Relaxed crystal structures

YMoAlC (I4mm), relaxed in r2SCAN:
{"group": "I4mm", "cell": {"a": 3.509, "c": 10.654}, "sites": [["Y", "2a", 0, 0, 0], ["Mo", "2a", 0, 0, 0.3078], ["Al", "2a", 0, 0, 0.6951], ["C", "2a", 0, 0, 0.4856]]}

YMoAlC (P21/m), relaxed in r2SCAN:
{"group": "P2_1/m", "cell": {"a": 5.863, "b": 3.248, "c": 6.894, "beta": 89.09}, "sites": [["Y", "2e", 0.5841, 0.25, 0.2048], ["Mo", "2e", 0.0693, 0.75, 0.1592], ["Al", "2e", 0.1662, 0.25, 0.4734], ["C", "2e", 0.229, 0.25, 0.0105]]}

YMoAlC (P2/c), relaxed in r2SCAN:
{"group": "P2/c", "cell": {"a": 7.194, "b": 6.836, "c": 5.569, "beta": 106.45}, "sites": [["Y", "4g", 0.2164, 0.3591, 0.1734], ["Mo", "4g", 0.1525, 0.8757, 0.1361], ["Al", "2d", 0.5, 0, 0], ["Al", "2f", 0.5, 0.6815, 0.25], ["C", "2e", 0, 0.1108, 0.25], ["C", "2e", 0, 0.6548, 0.25]]}

YMoAlC (C2/c), relaxed in r2SCAN:
{"group": "C2/c", "cell": {"a": 13.972, "b": 6.814, "c": 5.61, "beta": 104.43}, "sites": [["Y", "8f", 0.8654, 0.3459, 0.146], ["Mo", "8f", 0.8178, 0.8793, 0.1395], ["Al", "4a", 0, 0, 0], ["Al", "4e", 0, 0.6872, 0.25], ["C", "8f", 0.7486, 0.1191, 0.2664]]}

YMoAlC (Pnma), relaxed in r2SCAN:
{"group": "Pnma", "cell": {"a": 5.598, "b": 13.572, "c": 6.808}, "sites": [["Y", "8d", 0.0764, 0.1151, 0.0959], ["Mo", "8d", 0.0973, 0.0681, 0.6292], ["Al", "4c", 0.8459, 0.25, 0.7537], ["Al", "4c", 0.082, 0.25, 0.436], ["C", "8d", 0.2674, 0.9987, 0.8695]]}

YMoAlC (Amm2), relaxed in r2SCAN:
{"group": "Amm2", "cell": {"a": 13.951, "b": 9.798, "c": 5.704}, "sites": [["Y", "4c", 0.1302, 0, 0], ["Y", "8f", 0.3473, 0.3386, 0.6594], ["Mo", "8f", 0.1684, 0.326, -0.0163], ["Mo", "4c", 0.3166, 0, 0.6726], ["Al", "2a", 0, 0, 0.4968], ["Al", "4d", 0, 0.2467, 0.2329], ["Al", "2b", 0.5, 0, 0.9175], ["Al", "4e", 0.5, 0.1316, 0.5334], ["C", "4c", 0.2385, 0, 0.3537], ["C", "8f", 0.2407, 0.3333, 0.3152]]}

YMoAlC (C2/m), relaxed in r2SCAN:
{"group": "C2/m", "cell": {"a": 14.551, "b": 3.399, "c": 5.8, "beta": 115.16}, "sites": [["Y", "4i", 0.1184, 0, 0.4702], ["Mo", "4i", 0.5688, 0, 0.8881], ["Al", "4i", 0.2225, 0, 0.1207], ["C", "2a", 0, 0, 0], ["C", "2d", 0, 0.5, 0.5]]}

YMoAlC (F-43m), relaxed in r2SCAN:
{"group": "F-43m", "cell": {"a": 10.264}, "sites": [["Y", "16e", 0.634, 0.634, 0.634], ["Mo", "16e", 0.0933, 0.0933, 0.0933], ["Al", "16e", 0.3397, 0.3397, 0.3397], ["C", "16e", 0.8866, 0.8866, 0.8866]]}

YMoAlC (P-1), relaxed in r2SCAN:
{"group": "P-1", "cell": {"a": 7.072, "b": 6.845, "c": 5.594, "alpha": 88.81, "beta": 82.64, "gamma": 103.98}, "sites": [["Y", "2i", 0.7341, 0.2858, 0.2803], ["Y", "2i", 0.7132, 0.5817, 0.81], ["Mo", "2i", 0.6363, 0.7757, 0.3286], ["Mo", "2i", 0.6499, 0.0258, 0.8], ["Al", "1a", 0, 0, 0], ["Al", "1b", 0, 0, 0.5], ["Al", "2i", 0.0007, 0.6838, 0.2631], ["C", "1f", 0.5, 0, 0.5], ["C", "1h", 0.5, 0.5, 0.5], ["C", "2i", 0.4943, 0.7676, 0.0232]]}

YMoAlC (C2/m), relaxed in r2SCAN:
{"group": "C2/m", "cell": {"a": 11.42, "b": 19.802, "c": 7.802, "beta": 118.07}, "sites": [["Y", "4i", 0.0887, 0, 0.2664], ["Y", "4i", 0.6, 0, 0.2631], ["Y", "8j", 0.3473, 0.2476, 0.2755], ["Y", "8j", 0.0983, 0.3337, 0.2959], ["Mo", "8j", 0.1199, 0.1706, 0.3581], ["Mo", "8j", 0.3618, 0.078, 0.3577], ["Mo", "8j", 0.8667, 0.0799, 0.3525], ["Al", "4i", 0.2297, 0, -0.0005], ["Al", "8j", 0.115, 0.1167, -0.0008], ["Al", "4g", 0, 0.2302, 0], ["Al", "8j", 0.343, 0.1143, 0.0023], ["C", "2c", 0, 0, 0.5], ["C", "2d", 0, 0.5, 0.5], ["C", "4h", 0, 0.1633, 0.5], ["C", "4h", 0, 0.346, 0.5], ["C", "8j", 0.2439, 0.0844, 0.4953], ["C", "4f", 0.25, 0.25, 0.5]]}

YMoAlC (Pbcm), relaxed in r2SCAN:
{"group": "Pbcm", "cell": {"a": 5.647, "b": 14.732, "c": 9.544}, "sites": [["Y", "4d", 0.0743, 0.1158, 0.25], ["Y", "8e", 0.4188, 0.6185, 0.0575], ["Mo", "4d", 0.4078, 0.955, 0.25], ["Mo", "8e", 0.0944, 0.0619, 0.5968], ["Al", "4c", 0.0739, 0.25, 0], ["Al", "4d", 0.1665, 0.8004, 0.25], ["Al", "4d", 0.3444, 0.3003, 0.25], ["C", "4d", 0.2646, 0.522, 0.25], ["C", "8e", 0.2407, 0.009, 0.0808]]}
